Relaxed surfaces of CdTe3 (P-3m1)

Miller indices refer to the conventional cell with roughly a = 4.5 Å, c = 16.8 Å. A slab's termination, or an adsorbate's site, needn't be the most stable one. Unless it was free, the lattice is the bulk crystal's, which may come from another functional.

A (10-14) slab (8 Cd and 24 Te atoms), relaxed in r2SCAN+D4 with the first 9 atoms held:
32
Lattice="4.3993 0 0 0 22.2678 0 0 0 25.3063" pbc="T T F"
Te 0 14.556 10.559
Te 2.2 18.31 12.341
Te 0 9.121 12.425
Cd 2.2 7.41 12.561
Te 0 20.597 12.746
Te 2.2 0.473 13.016
Cd 0 13.66 13.202
Te 2.2 11.948 13.337
Te 0 2.759 13.421
Te 0 3.89 7.509
Te 2.2 17.243 7.655
Te 0 8.144 7.808
Te 2.2 6.071 8.133
Cd 0 18.443 8.689
Cd 0 10.058 9.838
Te 2.2 1.029 9.919
Te 0 20.914 9.957
Te 0 3.017 10.236
Cd 2.2 16.152 10.286
Te 2.2 11.727 10.358
Te 2.2 5.267 10.804
Te 2.2 17.633 15.016
Cd 2.2 9.497 15.145
Te 2.2 6.579 15.253
Cd 0 4.868 15.452
Te 0 14.742 15.849
Te 0 19.566 15.769
Te 2.2 21.848 15.889
Te 2.2 12.79 16.39
Te 0 10.502 16.785
Cd 2.2 2.148 17.015
Te 0 3.503 17.916
